Relaxed structures from a DFT study of the reaction Si-H* + AlMe2(OiPr) → Si-Me* + AlHMe(OiPr) (ligand's swap with surface hydrogen) on Si(100)-(2×1), with one H on each dimer atom

They can include metastable forms, forms that only their symmetry keeps from distorting, and reference structures, such as a clean host or a free molecule. Many lattices were held, and may come from another functional. Learned potentials proposed many of the starting structures, and made any amorphous part.

A slab (1 Al, 5 C, 37 H, 1 O and 56 Si atoms), relaxed in r2SCAN+rVV10 with the first 32 atoms held:
100
Lattice="10.8715 0 0 0 10.8715 0 0 0 27.5" pbc="T T F"
H 0.806 0.806 6.005
H 6.239 0.804 6
H 1.912 1.912 6.005
H 7.35 1.914 6
H 3.524 3.524 6.005
H 8.957 3.522 6
H 4.63 4.63 6.005
H 10.068 4.632 6
H 0.804 6.239 6
H 6.242 6.242 6.005
H 7.348 7.348 6.005
H 1.914 7.35 6
H 3.522 8.957 6
H 8.959 8.959 6.005
H 4.632 10.068 6
H 10.066 10.066 6.005
Si 0 0 6.928
Si 5.436 0 6.928
Si 2.718 2.718 6.928
Si 8.154 2.718 6.928
Si 0 5.436 6.928
Si 5.436 5.436 6.928
Si 2.718 8.154 6.928
Si 8.154 8.154 6.928
Si 4.077 1.359 8.287
Si 9.513 1.359 8.287
Si 1.359 4.077 8.287
Si 6.795 4.077 8.287
Si 4.077 6.795 8.287
Si 9.513 6.795 8.287
Si 1.359 9.513 8.287
Si 6.795 9.513 8.287
Si 8.129 0.023 9.642
Si 5.458 2.694 9.641
Si 10.849 2.741 9.641
Si 8.177 5.414 9.641
Si 2.694 5.458 9.643
Si 0.023 8.129 9.642
Si 5.412 8.179 9.641
Si 2.743 10.848 9.64
Si 1.364 1.361 10.911
Si 4.075 4.074 10.914
Si 6.793 6.795 10.912
Si 9.51 9.511 10.914
Si 6.791 1.357 11.082
Si 9.512 4.077 11.078
Si 1.359 6.795 11.082
Si 4.077 9.515 11.081
Si 0.005 -0.001 12.219
Si 2.72 2.715 12.235
Si 5.435 5.435 12.222
Si 8.152 8.151 12.23
Si 5.429 0.004 12.489
Si 8.147 2.721 12.476
Si -0.001 5.433 12.48
Si 2.721 8.156 12.478
Si 9.596 1.293 13.703
Si 3.996 1.438 13.74
Si 1.433 3.999 13.721
Si 6.714 4.155 13.716
Si 4.154 6.716 13.711
Si 9.435 6.864 13.72
Si 6.857 9.426 13.723
Si 1.288 9.595 13.712
Si 0.501 2.212 14.942
Si 4.927 3.238 14.944
Si 3.221 4.936 14.935
Si 7.649 5.933 14.942
Si 5.942 7.628 14.941
Si 10.382 8.649 14.926
Si 8.684 10.347 14.88
Si 2.2 0.508 14.951
H 5.473 0.127 16.221
H 2.554 0.123 16.345
H 0.106 2.591 16.33
H 5.317 2.893 16.341
H 2.841 5.324 16.325
H 8.024 5.549 16.335
H 5.552 7.987 16.331
H 10.754 8.294 16.324
H 8.362 10.755 16.294
C 5.481 0.013 17.313
H 8.063 8.158 17.349
H 8.012 2.569 17.492
H 4.99 9.933 17.536
H 4.839 0.812 17.704
Al 7.294 0.173 18.041
C 8.082 1.924 18.377
C 8.093 8.316 18.448
H 10.246 8.23 18.574
H 9.136 1.862 18.662
H 9.452 6.646 18.715
H 5.948 8.088 18.676
O 8.101 9.701 18.715
H 6.859 6.575 18.835
C 9.379 7.706 18.98
C 6.871 7.647 19.059
H 7.553 2.448 19.182
H 6.888 7.774 20.145
H 9.406 7.797 20.069

A slab (1 Al, 5 C, 37 H, 1 O and 56 Si atoms), relaxed in r2SCAN+rVV10 with the first 32 atoms held:
100
Lattice="10.8715 0 0 0 10.8715 0 0 0 27.5" pbc="T T F"
H 0.806 0.806 6.005
H 6.239 0.804 6
H 1.912 1.912 6.005
H 7.35 1.914 6
H 3.524 3.524 6.005
H 8.957 3.522 6
H 4.63 4.63 6.005
H 10.068 4.632 6
H 0.804 6.239 6
H 6.242 6.242 6.005
H 7.348 7.348 6.005
H 1.914 7.35 6
H 3.522 8.957 6
H 8.959 8.959 6.005
H 4.632 10.068 6
H 10.066 10.066 6.005
Si 0 0 6.928
Si 5.436 0 6.928
Si 2.718 2.718 6.928
Si 8.154 2.718 6.928
Si 0 5.436 6.928
Si 5.436 5.436 6.928
Si 2.718 8.154 6.928
Si 8.154 8.154 6.928
Si 4.077 1.359 8.287
Si 9.513 1.359 8.287
Si 1.359 4.077 8.287
Si 6.795 4.077 8.287
Si 4.077 6.795 8.287
Si 9.513 6.795 8.287
Si 1.359 9.513 8.287
Si 6.795 9.513 8.287
Si 8.13 0.023 9.642
Si 5.459 2.694 9.642
Si 10.849 2.742 9.642
Si 8.176 5.414 9.641
Si 2.694 5.46 9.642
Si 0.024 8.129 9.641
Si 5.411 8.178 9.642
Si 2.742 10.848 9.64
Si 1.362 1.359 10.911
Si 4.075 4.077 10.914
Si 6.795 6.797 10.913
Si 9.514 9.511 10.912
Si 6.794 1.358 11.081
Si 9.513 4.079 11.079
Si 1.36 6.795 11.084
Si 4.075 9.513 11.083
Si 2.717 2.718 12.229
Si 5.433 5.438 12.226
Si 8.155 8.154 12.227
Si 0.006 10.868 12.222
Si 5.435 -0.001 12.484
Si 8.155 2.718 12.476
Si 10.87 5.438 12.483
Si 2.717 8.156 12.487
Si 9.59 1.274 13.704
Si 3.996 1.434 13.722
Si 1.432 3.998 13.723
Si 6.717 4.153 13.712
Si 4.155 6.718 13.724
Si 9.438 6.878 13.721
Si 6.877 9.437 13.72
Si 1.278 9.591 13.725
Si 2.208 0.506 14.946
Si 0.502 2.204 14.935
Si 4.927 3.228 14.933
Si 3.223 4.929 14.939
Si 7.649 5.938 14.931
Si 5.949 7.644 14.941
Si 10.355 8.672 14.944
Si 8.647 10.386 14.955
H 2.589 0.136 16.339
H 0.119 2.58 16.33
H 5.307 2.855 16.33
H 2.847 5.304 16.335
H 8.028 5.54 16.319
H 5.575 8.019 16.338
H 10.754 8.265 16.321
H 7.245 0.782 16.58
C 8.114 0.122 16.666
H 8.921 0.723 17.105
H 7.836 10.168 17.331
H 8.557 7.863 17.55
H 0.182 10.26 18.092
H 9.709 5.834 18.366
H 10.759 7.251 18.544
H 7.133 6.148 18.633
C 8.644 7.7 18.641
C 9.832 6.786 18.892
H 6.51 7.779 18.956
C 7.343 7.095 19.138
Al 9.798 10.324 19.065
O 8.83 8.949 19.282
H 9.652 1.938 19.632
H 9.926 6.582 19.963
C 9.377 1.008 20.14
H 7.406 6.912 20.215
H 8.311 1.055 20.383
H 9.922 0.999 21.091

A slab (1 Al, 5 C, 37 H, 1 O and 56 Si atoms), relaxed in r2SCAN+rVV10 with the first 32 atoms held:
100
Lattice="10.8715 0 0 0 10.8715 0 0 0 27.5" pbc="T T F"
H 0.806 0.806 6.005
H 6.239 0.804 6
H 1.912 1.912 6.005
H 7.35 1.914 6
H 3.524 3.524 6.005
H 8.957 3.522 6
H 4.63 4.63 6.005
H 10.068 4.632 6
H 0.804 6.239 6
H 6.242 6.242 6.005
H 7.348 7.348 6.005
H 1.914 7.35 6
H 3.522 8.957 6
H 8.959 8.959 6.005
H 4.632 10.068 6
H 10.066 10.066 6.005
Si 0 0 6.928
Si 5.436 0 6.928
Si 2.718 2.718 6.928
Si 8.154 2.718 6.928
Si 0 5.436 6.928
Si 5.436 5.436 6.928
Si 2.718 8.154 6.928
Si 8.154 8.154 6.928
Si 4.077 1.359 8.287
Si 9.513 1.359 8.287
Si 1.359 4.077 8.287
Si 6.795 4.077 8.287
Si 4.077 6.795 8.287
Si 9.513 6.795 8.287
Si 1.359 9.513 8.287
Si 6.795 9.513 8.287
Si 8.129 0.023 9.642
Si 5.458 2.693 9.641
Si 10.849 2.742 9.641
Si 8.177 5.415 9.641
Si 2.695 5.459 9.642
Si 0.023 8.13 9.642
Si 5.413 8.179 9.642
Si 2.743 10.848 9.64
Si 1.364 1.361 10.91
Si 4.077 4.075 10.914
Si 6.795 6.798 10.914
Si 9.51 9.511 10.914
Si 6.791 1.356 11.081
Si 9.512 4.08 11.078
Si 1.36 6.797 11.081
Si 4.077 9.514 11.083
Si 2.72 2.717 12.231
Si 5.437 5.436 12.223
Si 8.153 8.154 12.236
Si 0.006 10.869 12.217
Si 5.43 0.003 12.49
Si 8.147 2.722 12.471
Si 0 5.437 12.48
Si 2.72 8.156 12.482
Si 9.597 1.295 13.693
Si 3.995 1.438 13.735
Si 1.435 4.002 13.716
Si 6.716 4.154 13.716
Si 4.155 6.716 13.714
Si 9.437 6.869 13.725
Si 6.857 9.428 13.732
Si 1.285 9.595 13.718
Si 2.199 0.512 14.947
Si 0.501 2.215 14.93
Si 4.926 3.236 14.936
Si 3.222 4.933 14.934
Si 7.652 5.931 14.941
Si 5.945 7.624 14.946
Si 10.377 8.655 14.939
Si 8.683 10.36 14.883
H 5.491 0.086 16.167
H 2.548 0.134 16.345
H 0.102 2.595 16.315
H 5.312 2.883 16.33
H 2.846 5.315 16.327
H 8.028 5.548 16.335
H 5.563 7.969 16.343
H 10.735 8.303 16.343
H 8.363 10.811 16.285
H 8.01 2.726 17.195
C 5.461 10.835 17.259
H 4.86 9.94 17.453
H 4.904 0.821 17.648
H 7.932 8.225 17.762
Al 7.258 10.684 18.031
C 8.044 2.581 18.293
H 10.195 2.721 18.428
H 5.893 2.755 18.532
O 8.088 1.198 18.577
H 9.36 4.285 18.556
C 8.013 8.968 18.564
H 6.765 4.292 18.669
C 9.312 3.226 18.826
H 9.069 9.048 18.838
C 6.807 3.223 18.903
H 7.483 8.545 19.426
H 9.337 3.143 19.916
H 6.834 3.109 19.991

A slab (1 Al, 5 C, 37 H, 1 O and 56 Si atoms), relaxed in r2SCAN+rVV10 with the first 32 atoms held:
100
Lattice="10.8715 0 0 0 10.8715 0 0 0 27.5" pbc="T T F"
H 0.806 0.806 6.005
H 6.239 0.804 6
H 1.912 1.912 6.005
H 7.35 1.914 6
H 3.524 3.524 6.005
H 8.957 3.522 6
H 4.63 4.63 6.005
H 10.068 4.632 6
H 0.804 6.239 6
H 6.242 6.242 6.005
H 7.348 7.348 6.005
H 1.914 7.35 6
H 3.522 8.957 6
H 8.959 8.959 6.005
H 4.632 10.068 6
H 10.066 10.066 6.005
Si 0 0 6.928
Si 5.436 0 6.928
Si 2.718 2.718 6.928
Si 8.154 2.718 6.928
Si 0 5.436 6.928
Si 5.436 5.436 6.928
Si 2.718 8.154 6.928
Si 8.154 8.154 6.928
Si 4.077 1.359 8.287
Si 9.513 1.359 8.287
Si 1.359 4.077 8.287
Si 6.795 4.077 8.287
Si 4.077 6.795 8.287
Si 9.513 6.795 8.287
Si 1.359 9.513 8.287
Si 6.795 9.513 8.287
Si 8.13 0.023 9.642
Si 5.459 2.694 9.641
Si 10.848 2.741 9.642
Si 8.177 5.413 9.64
Si 2.694 5.459 9.642
Si 0.023 8.13 9.642
Si 5.413 8.177 9.642
Si 2.743 10.848 9.64
Si 1.363 1.36 10.911
Si 4.076 4.074 10.914
Si 6.794 6.793 10.912
Si 9.512 9.512 10.914
Si 6.794 1.359 11.082
Si 9.511 4.077 11.08
Si 1.358 6.794 11.081
Si 4.078 9.514 11.081
Si 2.72 2.716 12.231
Si 5.437 5.431 12.225
Si 8.153 8.151 12.227
Si 0.007 10.87 12.223
Si 5.432 0.004 12.484
Si 8.15 2.721 12.48
Si -0.001 5.432 12.481
Si 2.719 8.154 12.478
Si 9.601 1.293 13.708
Si 3.999 1.437 13.73
Si 1.434 3.997 13.721
Si 6.715 4.152 13.724
Si 4.152 6.715 13.71
Si 9.433 6.866 13.719
Si 6.858 9.427 13.718
Si 1.289 9.591 13.718
Si 2.212 0.503 14.949
Si 0.512 2.208 14.945
Si 4.924 3.231 14.945
Si 3.222 4.933 14.935
Si 7.642 5.943 14.937
Si 5.933 7.638 14.939
Si 10.382 8.645 14.933
Si 8.685 10.343 14.877
H 2.585 0.123 16.342
H 0.129 2.588 16.336
H 5.292 2.867 16.342
H 2.845 5.316 16.327
H 8.02 5.575 16.33
H 5.541 8.011 16.327
H 10.742 8.293 16.336
H 8.34 10.772 16.277
H 5.603 0.108 16.568
H 8.361 2.369 16.798
H 7.924 7.893 17.43
C 5.715 10.852 17.654
C 8.216 2.764 17.81
H 8.545 3.807 17.815
H 7.145 2.744 18.037
H 4.993 10.082 17.95
H 5.399 0.923 18.112
Al 7.547 10.35 18.143
C 8.093 8.487 18.335
H 10.067 2.029 18.592
H 9.151 8.398 18.598
O 8.66 0.585 18.792
C 8.994 1.949 18.834
H 7.514 7.995 19.127
C 8.783 2.484 20.242
H 9.117 3.522 20.323
H 7.721 2.44 20.503
H 9.339 1.879 20.962

A slab (1 Al, 5 C, 37 H, 1 O and 56 Si atoms), relaxed in r2SCAN+rVV10 with the first 32 atoms held:
100
Lattice="10.8715 0 0 0 10.8715 0 0 0 27.5" pbc="T T F"
H 0.806 0.806 6.005
H 6.239 0.804 6
H 1.912 1.912 6.005
H 7.35 1.914 6
H 3.524 3.524 6.005
H 8.957 3.522 6
H 4.63 4.63 6.005
H 10.068 4.632 6
H 0.804 6.239 6
H 6.242 6.242 6.005
H 7.348 7.348 6.005
H 1.914 7.35 6
H 3.522 8.957 6
H 8.959 8.959 6.005
H 4.632 10.068 6
H 10.066 10.066 6.005
Si 0 0 6.928
Si 5.436 0 6.928
Si 2.718 2.718 6.928
Si 8.154 2.718 6.928
Si 0 5.436 6.928
Si 5.436 5.436 6.928
Si 2.718 8.154 6.928
Si 8.154 8.154 6.928
Si 4.077 1.359 8.287
Si 9.513 1.359 8.287
Si 1.359 4.077 8.287
Si 6.795 4.077 8.287
Si 4.077 6.795 8.287
Si 9.513 6.795 8.287
Si 1.359 9.513 8.287
Si 6.795 9.513 8.287
Si 8.131 0.023 9.642
Si 5.46 2.694 9.642
Si 10.848 2.74 9.642
Si 8.178 5.411 9.64
Si 2.695 5.459 9.642
Si 0.024 8.131 9.642
Si 5.412 8.177 9.641
Si 2.741 10.848 9.641
Si 1.36 1.359 10.913
Si 4.079 4.077 10.913
Si 6.793 6.79 10.91
Si 9.513 9.513 10.916
Si 6.797 1.36 11.083
Si 9.511 4.075 11.081
Si 1.36 6.795 11.082
Si 4.076 9.513 11.08
Si 0.003 0 12.231
Si 2.721 2.717 12.224
Si 5.438 5.434 12.23
Si 8.154 8.146 12.222
Si 5.433 0.003 12.479
Si 8.15 2.721 12.487
Si -0.001 5.433 12.477
Si 2.721 8.154 12.482
Si 9.6 1.295 13.723
Si 4.001 1.439 13.72
Si 1.438 4 13.712
Si 6.716 4.156 13.731
Si 4.157 6.719 13.719
Si 9.433 6.863 13.716
Si 6.861 9.425 13.708
Si 1.288 9.591 13.723
Si 2.217 0.509 14.941
Si 0.52 2.217 14.945
Si 4.92 3.231 14.941
Si 3.221 4.933 14.933
Si 7.649 5.942 14.949
Si 5.945 7.642 14.945
Si 10.377 8.642 14.934
Si 8.681 10.34 14.88
H 2.599 0.133 16.331
H 0.152 2.61 16.334
H 5.279 2.861 16.339
H 2.839 5.31 16.326
H 8.029 5.571 16.343
H 5.565 8.023 16.337
H 10.726 8.278 16.337
H 8.251 10.682 16.28
H 7.867 2.511 16.593
H 5.781 10.597 16.891
H 0.19 10.866 17.287
C 8.169 2.449 17.647
H 8.99 3.162 17.778
C 5.442 10.841 17.904
H 5.523 1.052 18.042
H 4.386 10.566 17.982
Al 8.719 0.632 18.139
H 7.32 2.813 18.235
C 10.597 0.123 18.273
H 0.32 0.888 18.786
H 6.13 9.024 18.802
H 10.723 10.05 18.81
O 7.647 10.368 18.81
C 6.272 10.107 18.948
C 5.826 10.462 20.358
H 5.943 0.666 20.526
H 4.776 10.199 20.518
H 6.435 9.931 21.093

A slab (1 Al, 5 C, 37 H, 1 O and 56 Si atoms), relaxed in r2SCAN+rVV10 with the first 32 atoms held:
100
Lattice="10.8715 0 0 0 10.8715 0 0 0 27.5" pbc="T T F"
H 0.806 0.806 6.006
H 6.239 0.804 6
H 1.912 1.912 6.006
H 7.35 1.914 6
H 3.524 3.524 6.006
H 8.957 3.522 6
H 4.63 4.63 6.006
H 10.068 4.632 6
H 0.804 6.239 6
H 6.242 6.242 6.006
H 7.348 7.348 6.006
H 1.914 7.35 6
H 3.522 8.957 6
H 8.959 8.959 6.006
H 4.632 10.068 6
H 10.066 10.066 6.006
Si 0 0 6.928
Si 5.436 0 6.928
Si 2.718 2.718 6.928
Si 8.154 2.718 6.928
Si 0 5.436 6.928
Si 5.436 5.436 6.928
Si 2.718 8.154 6.928
Si 8.154 8.154 6.928
Si 4.077 1.359 8.287
Si 9.513 1.359 8.287
Si 1.359 4.077 8.287
Si 6.795 4.077 8.287
Si 4.077 6.795 8.287
Si 9.513 6.795 8.287
Si 1.359 9.513 8.287
Si 6.795 9.513 8.287
Si 8.13 0.025 9.643
Si 5.461 2.694 9.643
Si 10.848 2.741 9.642
Si 8.177 5.412 9.642
Si 2.696 5.458 9.642
Si 0.023 8.131 9.643
Si 5.413 8.178 9.641
Si 2.741 10.849 9.642
Si 1.359 1.359 10.914
Si 4.079 4.076 10.915
Si 6.794 6.794 10.913
Si 9.512 9.515 10.915
Si 6.797 1.361 11.085
Si 9.509 4.073 11.082
Si 1.36 6.795 11.08
Si 4.079 9.515 11.081
Si 0.001 0 12.232
Si 2.719 2.716 12.226
Si 5.439 5.434 12.229
Si 8.152 8.154 12.225
Si 5.435 0.005 12.484
Si 8.15 2.72 12.492
Si 10.87 5.432 12.475
Si 2.722 8.155 12.477
Si 9.598 1.292 13.729
Si 3.998 1.438 13.726
Si 1.434 4 13.712
Si 6.715 4.157 13.734
Si 4.156 6.72 13.714
Si 9.433 6.864 13.71
Si 6.862 9.43 13.722
Si 1.291 9.59 13.717
Si 2.216 0.502 14.946
Si 0.523 2.211 14.944
Si 4.913 3.236 14.941
Si 3.216 4.938 14.929
Si 7.649 5.948 14.944
Si 5.942 7.641 14.943
Si 10.385 8.637 14.926
Si 8.687 10.336 14.896
H 8.003 2.754 16.243
H 2.587 0.122 16.339
H 0.164 2.597 16.338
H 5.259 2.87 16.342
H 2.835 5.317 16.322
H 8.037 5.592 16.338
H 5.558 8.013 16.335
H 10.744 8.263 16.324
H 8.344 10.663 16.328
H 5.451 0.092 16.487
C 8.033 2.638 17.334
C 5.683 0.126 17.559
H 10.671 0.242 17.641
H 9.051 2.879 17.656
H 7.372 3.414 17.739
Al 7.46 0.854 17.898
H 4.903 0.741 18.023
H 5.579 9.981 17.952
H 10.645 9.579 18.532
C 10.761 10.662 18.636
H 0.894 0.001 19.014
O 8.405 0.031 19.059
C 9.689 0.335 19.57
H 9.813 1.43 19.64
H 9.697 9.531 20.919
C 9.809 10.618 20.966
H 10.781 10.852 21.409
H 9.025 0.143 21.614

A slab (1 C, 26 H and 56 Si atoms), relaxed in r2SCAN+rVV10 with the first 32 atoms held:
83
Lattice="10.8715 0 0 0 10.8715 0 0 0 27.5" pbc="T T F"
H 0.806 0.806 6.005
H 6.239 0.804 6
H 1.912 1.912 6.005
H 7.35 1.914 6
H 3.524 3.524 6.005
H 8.957 3.522 6
H 4.63 4.63 6.005
H 10.068 4.632 6
H 0.804 6.239 6
H 6.242 6.242 6.005
H 7.348 7.348 6.005
H 1.914 7.35 6
H 3.522 8.957 6
H 8.959 8.959 6.005
H 4.632 10.068 6
H 10.066 10.066 6.005
Si 0 0 6.928
Si 5.436 0 6.928
Si 2.718 2.718 6.928
Si 8.154 2.718 6.928
Si 0 5.436 6.928
Si 5.436 5.436 6.928
Si 2.718 8.154 6.928
Si 8.154 8.154 6.928
Si 4.077 1.359 8.287
Si 9.513 1.359 8.287
Si 1.359 4.077 8.287
Si 6.795 4.077 8.287
Si 4.077 6.795 8.287
Si 9.513 6.795 8.287
Si 1.359 9.513 8.287
Si 6.795 9.513 8.287
Si 8.131 0.023 9.641
Si 5.459 2.694 9.641
Si 10.849 2.741 9.642
Si 8.177 5.412 9.641
Si 2.695 5.459 9.641
Si 0.024 8.129 9.641
Si 5.413 8.177 9.641
Si 2.741 10.848 9.641
Si 1.358 1.357 10.913
Si 4.077 4.076 10.913
Si 6.796 6.795 10.912
Si 9.513 9.511 10.912
Si 6.795 1.359 11.081
Si 9.512 4.076 11.081
Si 1.359 6.794 11.081
Si 4.077 9.511 11.081
Si 2.718 2.716 12.225
Si 5.438 5.434 12.225
Si 8.156 8.153 12.226
Si -0.001 10.869 12.227
Si 8.156 2.715 12.481
Si 0 5.435 12.481
Si 2.718 8.152 12.481
Si 5.438 10.868 12.48
Si 9.583 1.27 13.719
Si 4 1.433 13.716
Si 1.436 3.998 13.718
Si 6.72 4.153 13.717
Si 4.156 6.716 13.717
Si 9.438 6.872 13.719
Si 6.882 9.44 13.719
Si 1.28 9.586 13.719
Si 2.209 0.505 14.933
Si 0.504 2.206 14.929
Si 4.928 3.224 14.932
Si 3.226 4.927 14.935
Si 7.647 5.944 14.933
Si 5.946 7.648 14.931
Si 10.355 8.669 14.934
Si 8.649 10.374 14.971
H 2.584 0.13 16.329
H 0.133 2.584 16.326
H 5.304 2.847 16.328
H 2.852 5.302 16.331
H 8.021 5.568 16.33
H 5.567 8.021 16.327
H 10.736 8.29 16.328
H 7.366 0.733 16.71
C 8.166 10.858 16.727
H 9.021 0.413 17.258
H 7.811 9.988 17.288

A free molecule (1 Al, 4 C, 11 H and 1 O atoms), relaxed in r2SCAN+rVV10:
17
pbc="F F F"
H -0.144 2.128 -1.796
Al 0.312 1.77 -0.32
C 1.102 3.002 0.947
H 2.095 2.661 1.258
H 0.501 3.064 1.86
H 1.207 4.014 0.548
C -1.635 -1.48 0.291
C -0.431 -0.967 -0.479
C 0.658 -2.018 -0.598
O 0.097 0.169 0.191
H -2.402 -0.705 0.365
H -1.336 -1.763 1.304
H -2.071 -2.352 -0.202
H -0.757 -0.679 -1.493
H 1.511 -1.626 -1.159
H 1.006 -2.309 0.397
H 0.288 -2.908 -1.114
